Relaxed surfaces of MoZr3N6 (Ia-3)

Miller indices refer to the conventional cell with roughly a = 10.0 Å. A slab's termination, or an adsorbate's site, needn't be the most stable one. Unless it was free, the lattice is the bulk crystal's, which may come from another functional.

A (111) slab (16 Mo, 96 N and 48 Zr atoms), relaxed in r2SCAN with the first 68 atoms held:
160
Lattice="14.1261 0 0 7.0631 12.2336 0 0 0 25.722" pbc="T T F"
N 12.261 3.413 10.898
N 19.166 8.912 10.898
N 10.952 12.142 10.898
N 13.811 6.049 10.967
N 16.108 8.936 10.967
N 12.46 9.482 10.967
Zr 8.528 1.193 11.174
Zr 3.832 4.251 11.174
Zr 8.829 6.789 11.174
Zr 15.892 6.789 11.174
Zr 12.06 7.31 11.174
Zr 14.427 10.368 11.174
Mo 7.063 4.078 11.419
Mo 14.126 4.078 11.419
Mo 10.595 10.195 11.419
Mo 17.658 10.195 11.419
Zr 2.066 0.846 11.665
Zr 5.297 1.367 11.665
Zr 12.36 1.367 11.665
Zr 10.294 3.904 11.665
Zr 5.598 6.963 11.665
Zr 6.763 10.021 11.665
N 14.441 2.106 11.872
N 15.991 4.742 11.94
N 10.238 8.247 11.94
N 8.73 10.907 11.872
N 16.15 11.478 11.94
N 19.207 11.453 11.872
N 10.279 1.809 12.293
N 3.49 2.427 12.293
N 7.42 7.998 12.293
N 7.105 2.312 12.455
N 5.513 4.924 12.455
N 8.571 4.997 12.455
N 12.618 7.237 13.267
N 15.676 7.309 13.267
N 14.084 9.921 13.267
N 13.769 4.236 13.429
N 17.7 9.807 13.429
N 10.91 10.425 13.429
N 1.982 0.78 13.85
N 5.039 0.756 13.782
N 12.46 1.326 13.85
N 10.952 3.986 13.782
N 5.198 7.491 13.782
N 6.748 10.127 13.85
Zr 14.427 2.212 14.057
Zr 15.591 5.271 14.057
Zr 10.895 8.329 14.057
Zr 8.829 10.867 14.057
Zr 15.892 10.867 14.057
Zr 19.123 11.388 14.057
Mo 3.532 2.039 14.303
Mo 10.595 2.039 14.303
Mo 7.063 8.156 14.303
Mo 14.126 8.156 14.303
Zr 6.763 1.865 14.548
Zr 9.129 4.924 14.548
Zr 5.297 5.444 14.548
Zr 12.36 5.444 14.548
Zr 17.357 7.982 14.548
Zr 12.661 11.041 14.548
N 10.238 0.092 14.824
N 8.73 2.752 14.755
N 2.024 3.322 14.824
N 5.081 3.298 14.755
N 7.378 6.184 14.755
N 8.928 8.82 14.824
N 14.113 1.766 7.528
N 19.666 11.339 7.528
N 8.599 11.362 7.528
N 3.584 1.812 7.792
N 10.765 2.198 7.792
N 6.84 8.224 7.792
N 6.793 1.884 7.977
N 9.098 4.941 7.977
N 5.298 5.408 7.977
N 12.024 4.934 8.074
N 17.967 7.946 8.074
N 12.387 11.587 8.074
Mo 0 0 8.18
Zr 8.853 2.677 8.332
Zr 4.955 3.228 8.332
Zr 7.382 6.328 8.332
Zr 10.983 0.213 8.458
Zr 1.756 2.616 8.458
Zr 8.45 9.405 8.458
Mo 6.863 0.159 8.688
Zr 12.567 2.868 8.697
Mo 10.557 5.865 8.688
Mo 3.769 6.21 8.688
Zr 19.485 9.45 8.697
Zr 10.326 12.15 8.697
Zr 13.814 5.946 8.901
N 15.701 6.84 8.943
N 12.199 7.45 8.943
Zr 16.196 8.991 8.901
Zr 12.368 9.531 8.901
N 14.479 10.177 8.943
N 8.905 0.647 9.113
N 3.171 4.199 9.113
N 9.114 7.388 9.113
N 14.443 3.947 9.452
N 10.323 9.986 9.452
N 17.613 10.534 9.452
N 12.502 0.908 9.588
N 1.599 0.953 9.588
N 7.089 10.373 9.588
N 5.565 3.154 10.353
N 8.612 3.242 10.353
N 7.012 5.837 10.353
N 6.662 0.157 10.571
N 10.659 5.691 10.571
N 3.868 6.385 10.571
N 17.321 5.848 15.151
N 10.53 6.542 15.151
N 14.527 12.077 15.151
N 14.177 6.396 15.369
N 12.577 8.992 15.369
N 15.624 9.079 15.369
N 14.1 1.861 16.134
N 8.688 11.326 16.134
N 19.591 11.281 16.134
N 3.577 1.699 16.27
N 10.866 2.248 16.27
N 6.747 8.286 16.27
N 12.075 4.845 16.609
N 18.018 8.035 16.609
N 12.285 11.587 16.609
N 6.711 2.056 16.779
Zr 8.821 2.703 16.821
Zr 4.993 3.243 16.821
N 8.99 4.783 16.779
N 5.489 5.394 16.779
Zr 7.375 6.288 16.821
Zr 10.863 0.084 17.025
Zr 1.704 2.784 17.025
Mo 17.42 6.023 17.034
Mo 10.632 6.369 17.034
Zr 8.622 9.366 17.025
Mo 14.326 12.075 17.034
Zr 12.739 2.828 17.264
Zr 19.433 9.618 17.264
Zr 10.206 12.021 17.264
Zr 13.808 5.905 17.39
Zr 16.234 9.005 17.39
Zr 12.336 9.557 17.39
Mo 0 0 17.542
N 8.802 0.647 17.648
N 3.222 4.288 17.648
N 9.165 7.299 17.648
N 15.891 6.825 17.745
N 12.091 7.293 17.745
N 14.396 10.349 17.745
N 14.349 4.01 17.93
N 10.424 10.035 17.93
N 17.605 10.422 17.93
N 1.523 0.894 18.194
N 12.59 0.872 18.194
N 7.076 10.467 18.194

A (332) slab (20 Mo, 120 N and 60 Zr atoms), relaxed in r2SCAN with the first 80 atoms held:
200
Lattice="14.1261 0 0 0 16.5644 0 0 0 26.2322" pbc="T T F"
N 7.42 10.789 11.135
N 3.889 2.58 11.169
Zr 8.528 3.893 11.217
Zr 10.294 6.648 11.229
N 1.865 7.521 11.354
Zr 7.364 0.881 11.75
Zr 5.297 4.149 11.671
Zr 12.36 4.149 11.671
N 0.315 4.914 11.746
N 12.103 15.963 11.732
N 5.396 16.537 11.7
Zr 2.066 3.636 11.761
N 5.513 7.79 11.829
N 8.571 7.862 11.817
N 14.084 12.852 11.759
N 10.91 13.376 11.831
N 9.045 15.999 11.795
N 3.573 12.767 11.939
Mo 3.532 0.753 12.022
Mo 10.595 0.753 12.022
N 3.49 5.303 12.105
N 12.144 2.071 12.248
N 10.279 4.694 12.212
N 12.618 10.209 12.226
N 1.55 10.28 12.214
Zr 13.826 0.625 12.294
N 1.667 1.534 12.343
N 9.087 2.107 12.312
N 7.105 5.218 12.284
N 6.748 13.156 12.297
Zr 4.997 14.434 12.282
Zr 1.766 13.921 12.373
Zr 8.829 13.921 12.373
N 5.198 10.549 12.689
Zr 10.895 11.422 12.815
Zr 12.661 14.177 12.826
N 13.769 7.282 12.908
N 3.175 15.49 12.874
Mo 0 11.294 13.086
Mo 7.063 11.294 13.086
N 10.952 7.097 13.299
Zr 1.465 8.41 13.347
N 0.357 15.306 13.265
Zr 3.231 11.166 13.358
N 8.928 12.039 13.484
N 12.46 4.49 13.83
Zr 5.297 8.667 13.8
Zr 12.36 8.667 13.8
N 7.021 0.805 13.889
N 5.039 3.916 13.861
N 1.982 3.952 13.925
Zr 0.301 5.399 13.879
Zr 9.129 8.154 13.891
N 7.378 9.431 13.876
N 1.508 12.379 13.946
N 3.847 1.33 13.961
N 12.576 12.308 13.959
N 10.636 0.721 14.068
Mo 3.532 5.27 14.151
Mo 10.595 5.27 14.151
N 10.553 9.82 14.234
N 3.216 9.211 14.342
N 8.613 14.798 14.343
N 13.811 1.11 14.427
Zr 12.06 2.387 14.412
Zr 6.763 5.142 14.423
N 2.024 6.624 14.441
N 5.081 6.589 14.378
N 0.042 9.736 14.414
N 5.555 14.726 14.356
Zr 1.766 1.874 14.502
Zr 8.829 1.874 14.502
N 8.73 6.051 14.473
N 12.261 15.066 14.819
Zr 3.832 15.94 14.944
Zr 5.598 2.131 14.956
N 10.238 3.444 15.003
N 6.706 11.799 15.038
Mo 0 15.811 15.216
Mo 7.063 15.811 15.216
N 0.035 3.73 7.475
N 10.856 4.331 7.73
N 3.632 3.705 7.754
N 6.829 3.876 7.897
N 1.554 1.134 7.957
N 12.614 1.141 7.988
Zr 4.916 5.141 8.079
Zr 1.809 4.727 8.249
Zr 8.863 4.655 8.248
N 5.308 1.458 8.478
Mo 0.057 2.144 8.45
Zr 12.631 5.001 8.586
N 3.312 6.249 8.613
Zr 11.041 2.393 8.682
N 13.894 14.689 8.784
Mo 6.859 2.319 8.944
Zr 3.246 2.09 9.04
N 0.402 6.141 9.072
N 10.901 14.488 9.116
N 8.95 2.902 9.234
Zr 1.386 15.958 9.232
N 2.048 11.557 9.508
N 12.357 11.983 9.474
Zr 12.431 16.076 9.471
N 7.429 0.285 9.567
N 7.031 8.298 9.638
N 4.979 11.558 9.624
N 1.59 3.286 9.666
N 12.565 3.295 9.684
Zr 0.306 12.938 9.661
Zr 5.308 16.191 9.664
Zr 9.149 15.681 9.752
N 10.646 8.407 9.94
N 3.711 8.96 9.949
N 10.57 0.735 10.018
N 5.598 5.635 10.04
N 8.74 5.682 9.976
Mo 10.821 12.879 10.015
N 3.255 0.149 10.134
N 13.85 8.68 10.059
Mo 3.495 12.587 10.066
N 5.143 14.163 10.059
N 0.046 0.549 10.188
Zr 12.056 9.876 10.212
N 8.625 13.586 10.164
N 2.049 14.128 10.23
Zr 1.743 9.437 10.31
Zr 6.759 12.683 10.277
Zr 8.851 9.304 10.392
N 12.249 6.031 10.476
Zr 3.702 6.931 10.531
Zr 5.489 9.673 10.608
Mo 14.082 6.854 10.655
N 6.667 2.727 10.774
Mo 6.851 6.894 10.837
N 10.213 10.984 10.813
N 7.479 3.301 15.335
Zr 10.284 15.722 15.448
N 3.9 11.598 15.471
Zr 8.54 12.862 15.491
N 1.845 16.433 15.56
Zr 7.371 9.872 15.907
Zr 12.393 13.07 15.936
N 0.01 5.327 16.023
N 12.046 8.404 15.968
N 5.505 8.988 16.002
Zr 5.31 13.211 16.042
N 8.541 0.388 16.082
N 10.888 5.819 16.053
N 8.998 8.443 16.134
Mo 10.621 9.961 16.088
Zr 2.009 12.444 16.051
N 0.238 13.782 16.147
N 5.52 0.212 16.154
N 3.593 5.267 16.187
Mo 3.333 9.616 16.162
N 3.38 14.202 16.241
Zr 4.983 6.874 16.434
N 10.366 13.671 16.375
N 1.674 2.619 16.486
N 12.511 2.567 16.487
Zr 8.877 6.394 16.505
Zr 13.786 9.543 16.521
N 9.149 11.067 16.491
N 7.195 14.221 16.538
N 1.716 10.404 16.597
N 12.083 10.999 16.613
N 6.725 5.74 16.653
Zr 1.728 6.419 16.703
N 5.238 2.996 16.832
Zr 12.759 6.502 16.93
N 3.236 8.029 17.077
N 13.78 16.265 17.148
Mo 7.316 3.786 17.17
Zr 10.873 3.8 17.165
N 0.234 7.79 17.372
Zr 3.205 3.502 17.465
N 10.681 16.111 17.601
Zr 1.583 0.888 17.737
Mo 0.037 3.811 17.706
N 8.894 4.571 17.655
Zr 12.344 1.208 17.933
Zr 5.473 1.25 18.032
Zr 8.864 0.797 18.142
Mo 3.246 14.159 18.126
Mo 10.622 14.307 18.127
Zr 0.223 14.419 18.078
N 1.544 4.759 18.211
N 12.624 4.766 18.198
N 1.972 12.895 18.203
N 7.358 2.387 18.332
N 5.102 13.603 18.285
N 10.486 2.137 18.386
N 12.395 13.736 18.361
N 3.474 1.669 18.462
Zr 7.103 14.436 18.617
N 2.135 15.548 18.621
N 0.017 2.14 18.653
N 7.045 16.359 18.809
N 9.146 13.976 19.108

A (110) slab (8 Mo, 48 N and 24 Zr atoms), relaxed in r2SCAN with the first 33 atoms held:
80
Lattice="8.6505 0 0 -2.8835 8.1557 0 0 0 28.0179" pbc="T T F"
N -0.406 2.312 11.347
Mo 4.325 0 11.389
Mo -1.442 4.078 11.389
N 6.173 5.843 11.43
N 6.335 0.158 11.746
Zr 1.687 1.865 11.689
N 3.872 1.972 11.704
N 6.173 3.159 12.896
N -0.406 4.924 12.938
Zr -1.196 6.963 12.854
N 3.872 5.404 13.055
Zr 7.454 1.367 13.154
Zr 1.687 5.444 13.154
N 0.921 7.491 13.254
N 0.921 0.756 13.412
N 1.894 3.298 13.37
Zr 4.08 3.232 13.455
Zr 6.963 4.251 14.62
N 6.335 6.347 14.605
N 3.804 8.064 14.563
N 3.451 1.651 14.878
Mo 1.442 2.039 14.92
Mo 4.325 6.117 14.92
N -0.568 2.427 14.962
N 2.316 5.886 15.235
Zr 1.687 7.982 15.221
N 4.846 4.169 15.277
Zr 7.454 0.846 16.385
N 1.963 3.322 16.428
N 0.989 0.78 16.47
N -0.921 4.742 16.587
Zr 4.08 2.711 16.686
Zr -1.687 6.789 16.686
N 0.901 4.082 7.421
N 2.899 6.705 7.389
Zr 4.261 0.051 7.63
N 6.083 5.443 7.611
N 3.158 1.906 7.651
Mo 1.398 2.495 8.125
Zr -1.231 3.936 8.175
Mo 4.468 6.139 8.195
N -0.379 1.849 8.267
N 0.168 6.894 8.307
Zr 1.567 5.38 9.017
N 3.761 4.957 9.43
N 5.059 7.416 9.413
N 4.932 0.697 9.468
Zr 4.078 2.648 9.6
Zr -1.496 6.751 9.601
N 1.896 3.054 9.801
N 6.14 3.195 9.762
N -0.439 4.853 9.831
Zr 7.039 1.235 9.889
N 1.866 6.248 11.024
N -0.605 8.048 10.962
Zr 4.066 6.322 11.205
N 0.356 7.263 16.722
N 4.72 6.767 16.768
N 5.369 1.017 16.857
Zr 1.112 5.314 16.933
N 7.68 2.106 18.155
Zr 1.214 2.248 18.158
N 5.223 3.932 18.153
N 2.401 6.461 18.467
N 3.312 1.81 18.555
Mo 7.125 4.164 18.651
Mo 4.314 0.114 18.839
N -1.872 6.106 18.778
N 0.592 4.252 18.85
Zr 4.482 6.014 18.864
Zr 4.563 3.008 19.855
N 5.396 0.934 19.973
N 0.962 1.269 20.07
Zr 7.516 1.389 20.052
Zr 1.63 5.472 20.052
N 0.461 7.294 20.134
N 6.761 3.464 20.322
N 3.508 4.667 20.342
N 4.891 7.43 20.317
Zr -1.706 7.484 20.351
